Relaxed point defects in Y3MgN (Pm-3m)

Each is one defect in a periodic cell, named by the atoms that it adds and removes. Nearby atoms may have rearranged, and its site needn't be the most stable one. Unless it was free, the lattice is the bulk crystal's, which may come from another functional.

One N vacancy (Mg10N9Y30), relaxed in r2SCAN:
49
Lattice="-4.8802 0 -9.7604 0 -9.7604 -9.7604 -9.7604 0 4.8802" pbc="T T T"
Mg -14.633 -9.755 -14.633
Mg -9.767 -9.754 -14.634
Mg -4.873 -9.754 -14.649
Y -7.32 -7.32 -14.641
Y -9.66 -7.322 -12.194
N -7.316 -7.32 -12.2
Y -4.888 -7.321 -12.186
N -2.44 -7.32 -12.195
Y -7.305 -4.87 -12.196
Mg -9.77 -9.754 -9.767
Y -7.307 -7.322 -9.753
Y -2.454 -7.319 -9.768
Mg -14.634 -4.887 -9.767
Mg -9.768 -4.886 -9.768
Mg -4.882 -4.877 -9.761
Y -7.32 -2.44 -9.76
Y -12.207 -7.32 -9.659
Y -9.76 -7.32 -7.32
N -7.32 -7.321 -7.325
Y -4.872 -7.32 -7.335
N -2.444 -7.32 -7.321
Y -0.1 -7.319 -7.327
Y -12.203 -4.87 -7.307
Y -7.323 -4.871 -7.336
Y -2.455 -4.873 -7.321
Y -4.892 -2.454 -7.32
N -12.201 -2.44 -7.32
Y -9.761 -2.446 -7.32
N -7.321 -2.441 -7.32
N -2.439 -2.445 -7.32
Y -7.336 -0.01 -7.325
Y -7.314 -7.321 -4.981
Mg -9.751 -4.887 -4.874
Mg -4.888 -4.887 -4.872
Y -12.2 -2.452 -4.889
Y -2.44 -2.458 -4.87
Y -7.321 -2.422 -4.891
Y -7.316 -4.779 -2.441
Y -9.76 -2.44 -2.44
N -7.321 -2.435 -2.441
Y -4.869 -2.426 -2.44
N -2.44 -2.439 -2.44
Y -12.205 -0.102 -2.439
Y -7.305 -0.007 -2.439
Y -2.438 -0.009 -2.424
Y -7.321 -2.428 0.009
Mg -4.879 -0.003 0.001
Y -9.76 -2.434 2.44
Y -7.318 -0.01 2.427
